Relaxed structures from a DFT study of an O vacancy in a stack of orthorhombic Hf0.5Zr0.5O2 between W(001) electrodes

They can include metastable forms and reference structures, such as a clean host or a free molecule. Learned potentials proposed many of the starting structures, and made any amorphous part.

A periodic cell (Hf30O119W78Zr30), relaxed in r2SCAN:
257
Lattice="11.3919 0 0 0.3881 11.6729 0 0.2704 -0.4301 26.0584" pbc="T T T"
W 10.189 6.901 0.045
W 10.862 2.37 0.087
W 3.975 3.272 0.09
W 8.29 4.186 0.062
W 9.471 11.41 0.064
W 8.676 1.972 1.438
W 10.546 4.668 1.435
W 9.802 9.13 1.447
W 2.799 10.013 1.445
W 7.238 10.932 1.446
W 11.261 0.157 1.465
W 1.705 2.869 1.469
W 6.144 3.762 1.479
W 3.588 5.516 1.51
W 7.979 6.469 1.463
W 0.984 7.371 1.469
W 5.426 8.289 1.506
W 4.227 1.078 1.562
W 2.069 0.614 3.112
W 6.478 1.511 3.071
W 10.896 2.421 3.1
W 3.912 3.316 3.136
W 8.335 4.215 3.106
W 1.336 5.092 3.067
W 5.782 6.014 3.072
W 10.167 6.905 3.11
W 3.197 7.783 3.07
W 7.61 8.698 3.103
W 0.619 9.582 3.122
W 5.016 10.482 3.069
W 9.448 11.369 3.103
W 11.277 0.163 4.617
W 4.286 1.067 4.627
W 8.687 1.962 4.586
W 1.728 2.856 4.62
W 6.12 3.77 4.636
W 10.52 4.668 4.608
W 3.539 5.559 4.636
W 0.972 7.344 4.628
W 5.402 8.251 4.638
W 2.82 10.038 4.611
W 7.239 10.938 4.569
W 7.971 6.471 4.656
W 9.816 9.128 4.654
W 6.523 1.558 6.229
W 10.883 2.42 6.208
W 8.323 4.201 6.226
W 1.3 5.044 6.215
W 5.729 5.999 6.169
W 3.164 7.789 6.198
W 5.012 10.471 6.189
W 9.449 11.351 6.208
W 2.087 0.61 6.294
W 3.924 3.33 6.271
W 10.163 6.896 6.317
W 7.614 8.708 6.301
W 0.67 9.605 6.281
W 7.184 10.97 7.501
W 4.36 1.153 7.621
W 11.181 0.155 7.693
W 8.853 1.949 7.697
W 1.702 2.868 7.67
W 10.43 4.618 7.687
W 1.02 7.273 7.668
W 2.968 9.987 7.725
W 6.175 4.092 7.799
W 7.681 6.344 7.842
W 5.305 8.029 7.811
W 10.009 9.222 7.83
W 3.493 5.52 7.857
O 9.843 0.973 9.318
O 1.924 6.162 9.274
O 4.401 6.889 9.295
O 7.055 11.027 9.422
O 4.406 1.067 9.617
O 0.859 2.451 9.627
Hf 2.345 0.756 9.737
O 10.931 4.783 9.711
O 3.17 10.367 9.681
O 9.604 9.733 9.766
Hf 7.654 9.12 9.917
Hf 6.372 1.195 10.236
Hf 9.091 5.915 10.18
Hf 10.251 2.805 10.289
Hf 1.739 4.285 10.293
Hf 5.592 5.455 10.325
Hf 4.269 8.815 10.393
Hf 0.911 7.482 10.541
Hf 11.005 11.101 10.499
O 3.553 4.7 11.26
O 6.057 9.206 11.299
O 1.121 -0.062 11.376
O 2.596 2.183 11.407
O 7.913 2.175 11.362
O 10.487 6.907 11.379
O 11.779 9.261 11.378
O 9.342 4.3 11.532
O 7.395 5.918 11.574
O 2.635 8.12 11.564
O 4.939 6.965 11.683
O 7.474 11.414 11.654
O 10.407 1.339 11.801
O 5.817 3.953 11.834
O 8.316 8.391 11.838
O 0.426 3.552 11.9
O 1.376 5.906 11.866
O 5.21 1.32 12.061
O 3.944 10.39 12.1
O 9.982 10.683 12.293
Zr 4.13 2.957 12.594
Zr 0.952 1.673 12.685
Zr 7.651 3.925 12.682
Zr 10.105 8.706 12.744
Zr 2.068 9.972 12.697
Zr 8.519 0.666 12.772
Zr 10.983 5.211 12.836
Zr 3.29 6.312 12.75
Zr 6.603 7.594 12.766
Zr 5.772 11.013 12.769
O 3.47 4.607 13.935
O 1.059 -0.056 13.951
O 2.624 2.103 13.975
O 7.964 2.329 14.018
O 9.47 4.461 14.045
O 10.399 6.953 13.952
O 0.555 9.097 13.994
O 5.954 9.266 13.977
O 7.092 -0.2 14.134
O 5.004 6.774 14.12
O 7.024 5.018 14.42
O 2.55 7.31 14.432
O 11.551 2.629 14.463
O 5.303 2.941 14.492
O 0.808 5.248 14.532
O 7.753 7.586 14.506
O 4.635 0.243 14.587
O 9.762 0.61 14.584
O 9.505 9.544 14.614
O 3.18 9.887 14.59
Hf 11.197 10.685 15.242
Hf 2.736 0.22 15.297
Hf 6.305 1.373 15.322
Hf 9.683 2.577 15.305
Hf 1.881 3.637 15.278
Hf 5.155 4.916 15.291
Hf 8.737 6 15.296
Hf 0.668 7.287 15.283
Hf 4.266 8.345 15.329
Hf 7.594 9.618 15.319
O 0.922 -0.26 16.535
O 2.469 1.909 16.528
O 3.384 4.406 16.513
O 10.3 6.736 16.457
O 5.801 9.082 16.542
O 7.855 2.089 16.571
O 9.36 4.261 16.56
O 4.899 6.584 16.648
O 11.831 8.926 16.617
O 7.315 11.253 16.599
O 0.708 3.658 17.007
O 1.346 6.326 17.044
O 10.056 10.692 16.978
O 5.176 1.357 17.068
O 10.31 1.668 17.057
O 5.839 3.979 17.051
O 7.614 6.01 17.065
O 3.124 8.348 17.064
O 8.227 8.636 17.053
O 3.734 10.982 17.089
Zr 8.619 0.523 17.819
Zr 0.805 1.592 17.843
Zr 10.998 5.187 17.751
Zr 10.082 8.705 17.825
Zr 5.62 11.011 17.844
Zr 4.107 2.89 17.87
Zr 7.695 3.967 17.868
Zr 3.191 6.352 17.889
Zr 6.524 7.554 17.869
Zr 2.036 9.884 17.894
O 10.418 6.971 18.955
O 7.043 -0.145 19.101
O 1.173 -0.04 19.115
O 2.562 2.212 19.092
O 9.523 4.466 19.119
O 3.552 4.673 19.087
O 5.944 9.35 19.115
O 7.989 2.319 19.177
O 5.076 6.883 19.276
O 0.557 9.167 19.352
O 9.449 9.793 19.44
O 9.795 0.606 19.505
O 0.858 5.263 19.518
O 4.648 0.337 19.604
O 11.509 2.62 19.56
O 7.055 4.986 19.633
O 7.837 7.671 19.568
O 3.339 9.842 19.611
O 5.291 2.918 19.66
O 2.638 7.313 19.659
Hf 0.663 7.218 20.232
Hf 8.834 6.084 20.317
Hf 7.598 9.681 20.251
Hf 2.821 0.059 20.449
Hf 6.436 1.353 20.425
Hf 9.654 2.559 20.413
Hf 1.781 3.646 20.354
Hf 5.142 5.018 20.368
Hf 4.344 8.374 20.625
Hf 11.112 10.753 20.575
O 10.406 6.7 21.43
O 2.529 1.828 21.643
O 3.281 4.436 21.639
O 7.546 11.195 21.6
O 9.451 4.322 21.726
O 6.179 8.928 21.72
O 1.461 11.215 21.685
O 7.936 2.203 21.778
O 10.292 1.033 21.878
O 4.847 6.52 21.893
O 10.403 9.561 21.933
O 0.556 3.423 22.025
O 5.787 3.894 22.01
O 7.665 6.253 22.014
O 1.317 6.427 21.986
O 5.248 1.194 22.108
O 4.099 10.776 22.095
O 3.1 8.281 22.277
Zr 4.152 2.792 22.557
Zr 7.599 4.299 22.73
Zr 0.779 1.342 22.759
Zr 11.174 5.314 22.782
Zr 3.051 6.295 23.043
Zr 6.019 10.966 22.979
Zr 6.409 7.411 23.345
Zr 8.876 1.216 23.512
Zr 2.85 9.87 23.635
Zr 10.193 8.92 23.937
O 6.942 0.647 24.037
O 1.511 5.044 24.001
O 8.044 8.452 23.983
O 0.923 9.214 24.031
O 1.933 0.284 24.105
O 6.584 5.427 24.137
O 10.365 6.626 24.11
O 5.198 9.377 24.121
O 9.764 10.996 24.111
O 10.849 1.879 24.215
O 8.496 3.247 24.214
O 3.826 3.342 24.346
W 6.435 0.793 25.921
W 1.758 5.003 25.914
W 5.167 10.199 25.935
W 2.432 0.081 26.042
W 5.986 5.815 25.966
W 3.62 7.111 25.984
W 7.829 8.248 26.042
W 0.926 9.175 26.052

A periodic cell (Hf30O119W78Zr30), relaxed in r2SCAN:
257
Lattice="11.3919 0 0 0.3881 11.6729 0 0.2704 -0.4301 26.0584" pbc="T T T"
W 10.18 6.908 0.041
W 10.863 2.375 0.088
W 3.962 3.271 0.097
W 8.283 4.199 0.063
W 9.462 11.415 0.065
W 8.671 1.979 1.438
W 10.545 4.675 1.423
W 9.795 9.138 1.447
W 7.228 10.933 1.441
W 11.255 0.163 1.47
W 1.701 2.879 1.479
W 6.138 3.763 1.484
W 3.587 5.519 1.519
W 7.971 6.477 1.462
W 0.98 7.38 1.47
W 5.419 8.289 1.513
W 2.791 10.014 1.452
W 4.221 1.084 1.568
W 2.061 0.622 3.115
W 6.471 1.516 3.061
W 10.891 2.424 3.102
W 3.909 3.322 3.147
W 8.332 4.221 3.104
W 1.337 5.102 3.069
W 5.775 6.015 3.099
W 10.164 6.917 3.101
W 3.195 7.785 3.078
W 7.6 8.701 3.103
W 0.615 9.594 3.117
W 5.005 10.482 3.066
W 9.442 11.374 3.098
W 11.263 0.183 4.632
W 4.26 1.067 4.628
W 8.686 1.96 4.592
W 1.718 2.866 4.632
W 6.122 3.767 4.646
W 10.529 4.676 4.582
W 7.955 6.481 4.648
W 0.97 7.359 4.631
W 2.811 10.047 4.612
W 7.221 10.931 4.558
W 3.552 5.559 4.654
W 5.389 8.233 4.659
W 9.812 9.141 4.656
W 6.497 1.527 6.181
W 10.871 2.446 6.235
W 8.359 4.232 6.203
W 1.297 5.062 6.208
W 3.157 7.793 6.211
W 4.994 10.468 6.189
W 9.427 11.356 6.199
W 2.073 0.612 6.301
W 3.925 3.358 6.291
W 5.759 5.942 6.27
W 10.146 6.89 6.278
W 7.609 8.727 6.293
W 0.66 9.637 6.268
W 7.169 10.975 7.502
W 4.361 1.169 7.627
W 11.066 0.223 7.702
W 1.694 2.857 7.663
W 10.47 4.69 7.662
W 0.937 7.334 7.679
W 2.927 10.002 7.719
W 8.671 1.946 7.782
W 6.498 3.702 7.795
W 3.437 5.611 7.795
W 5.327 8.029 7.792
W 7.811 6.541 7.851
W 10.059 9.138 7.88
O 9.801 0.932 9.34
O 1.896 6.182 9.273
O 4.409 6.877 9.271
O 7.038 11.01 9.427
O 4.426 1.082 9.622
O 0.884 2.439 9.634
O 10.931 4.754 9.71
O 3.178 10.36 9.678
Hf 2.371 0.74 9.761
O 9.625 9.725 9.789
Hf 7.678 9.123 9.945
Hf 5.835 5.591 10.078
Hf 9.12 5.882 10.172
Hf 6.393 1.181 10.268
Hf 10.242 2.781 10.275
Hf 1.699 4.319 10.275
Hf 4.268 8.8 10.386
Hf 0.892 7.503 10.551
Hf 11.005 11.102 10.558
O 6.044 9.179 11.3
O 1.118 -0.097 11.372
O 7.925 2.142 11.398
O 3.401 4.597 11.367
O 10.463 6.909 11.385
O 11.777 9.255 11.416
O 2.632 2.041 11.451
O 9.36 4.255 11.54
O 7.469 5.927 11.579
O 4.974 6.877 11.631
O 2.653 8.115 11.553
O 5.823 3.977 11.696
O 7.493 11.375 11.661
O 10.423 1.33 11.794
O 0.467 3.548 11.905
O 1.344 5.947 11.867
O 8.304 8.431 11.877
O 5.251 1.316 12.078
O 3.948 10.387 12.097
O 9.998 10.685 12.325
Zr 4.143 2.967 12.569
Zr 7.607 3.921 12.643
Zr 0.972 1.662 12.691
Zr 3.31 6.269 12.708
Zr 2.082 9.953 12.717
Zr 8.519 0.661 12.797
Zr 10.983 5.191 12.839
Zr 6.59 7.562 12.762
Zr 10.095 8.691 12.769
Zr 5.776 11.002 12.771
O 1.071 -0.059 13.953
O 2.634 2.119 13.991
O 7.969 2.336 14.022
O 3.498 4.612 13.963
O 10.41 6.947 13.958
O 0.557 9.098 14.012
O 5.951 9.257 13.974
O 7.091 -0.201 14.14
O 9.472 4.464 14.054
O 5.002 6.782 14.098
O 5.337 2.951 14.449
O 7.017 5.035 14.383
O 2.554 7.31 14.405
O 11.555 2.63 14.465
O 0.816 5.244 14.533
O 7.756 7.584 14.507
O 4.638 0.243 14.588
O 9.766 0.611 14.595
O 9.506 9.541 14.634
O 3.186 9.891 14.597
Hf 11.201 10.683 15.249
Hf 2.743 0.229 15.3
Hf 6.309 1.38 15.314
Hf 9.684 2.586 15.299
Hf 1.888 3.64 15.279
Hf 5.164 4.919 15.283
Hf 8.741 5.998 15.289
Hf 0.686 7.282 15.277
Hf 4.262 8.336 15.316
Hf 7.587 9.61 15.317
O 0.926 -0.258 16.537
O 2.471 1.909 16.538
O 3.39 4.403 16.525
O 10.3 6.736 16.457
O 5.798 9.082 16.539
O 7.854 2.09 16.572
O 9.36 4.261 16.564
O 4.9 6.583 16.635
O 11.836 8.922 16.622
O 7.321 11.251 16.599
O 0.711 3.656 17.015
O 5.841 3.969 17.041
O 1.349 6.321 17.044
O 10.067 10.691 16.991
O 5.175 1.358 17.059
O 10.308 1.672 17.063
O 7.606 6.004 17.056
O 3.123 8.341 17.058
O 8.224 8.636 17.057
O 3.734 10.984 17.096
Zr 10.998 5.187 17.748
Zr 8.619 0.525 17.813
Zr 0.8 1.593 17.842
Zr 10.084 8.701 17.82
Zr 5.624 11.01 17.837
Zr 4.106 2.885 17.871
Zr 7.694 3.964 17.866
Zr 3.196 6.345 17.882
Zr 6.524 7.552 17.861
Zr 2.038 9.881 17.89
O 10.415 6.968 18.955
O 7.044 -0.151 19.097
O 1.16 -0.044 19.119
O 2.566 2.197 19.101
O 9.524 4.462 19.121
O 3.545 4.667 19.093
O 5.938 9.347 19.113
O 7.984 2.316 19.177
O 5.074 6.875 19.266
O 0.559 9.163 19.353
O 9.452 9.782 19.447
O 9.789 0.603 19.509
O 0.855 5.26 19.522
O 4.652 0.337 19.6
O 11.512 2.614 19.57
O 7.055 4.982 19.636
O 7.831 7.666 19.567
O 3.336 9.845 19.613
O 5.292 2.918 19.662
O 2.64 7.31 19.655
Hf 0.664 7.216 20.228
Hf 7.597 9.679 20.245
Hf 8.834 6.083 20.314
Hf 2.818 0.071 20.435
Hf 6.437 1.348 20.421
Hf 9.65 2.558 20.409
Hf 1.784 3.645 20.353
Hf 5.142 5.015 20.368
Hf 4.344 8.372 20.611
Hf 11.116 10.752 20.567
O 10.406 6.702 21.429
O 2.531 1.831 21.645
O 3.28 4.439 21.646
O 7.544 11.195 21.596
O 9.452 4.323 21.728
O 6.177 8.93 21.719
O 1.467 11.212 21.692
O 7.936 2.206 21.779
O 10.292 1.038 21.879
O 4.848 6.523 21.889
O 10.411 9.566 21.937
O 0.562 3.43 22.031
O 5.784 3.9 22.016
O 7.666 6.256 22.016
O 1.316 6.435 21.987
O 5.254 1.2 22.108
O 4.1 10.794 22.089
O 3.103 8.288 22.27
Zr 4.152 2.793 22.562
Zr 7.599 4.302 22.729
Zr 0.777 1.35 22.755
Zr 11.174 5.318 22.779
Zr 3.052 6.3 23.036
Zr 6.017 10.968 22.974
Zr 6.408 7.415 23.341
Zr 8.877 1.222 23.511
Zr 2.839 9.893 23.605
Zr 10.191 8.928 23.932
O 6.944 0.644 24.038
O 1.509 5.056 24.006
O 8.039 8.463 23.982
O 0.922 9.22 24.03
O 1.929 0.3 24.105
O 6.585 5.432 24.141
O 10.362 6.63 24.11
O 5.183 9.385 24.115
O 9.762 11.001 24.112
O 10.849 1.882 24.218
O 8.49 3.25 24.217
O 3.814 3.337 24.351
W 6.428 0.792 25.917
W 1.759 5.01 25.917
W 5.141 10.212 25.927
W 2.438 0.076 26.037
W 5.981 5.813 25.968
W 3.624 7.109 25.989
W 7.824 8.259 26.042
W 0.924 9.187 26.049
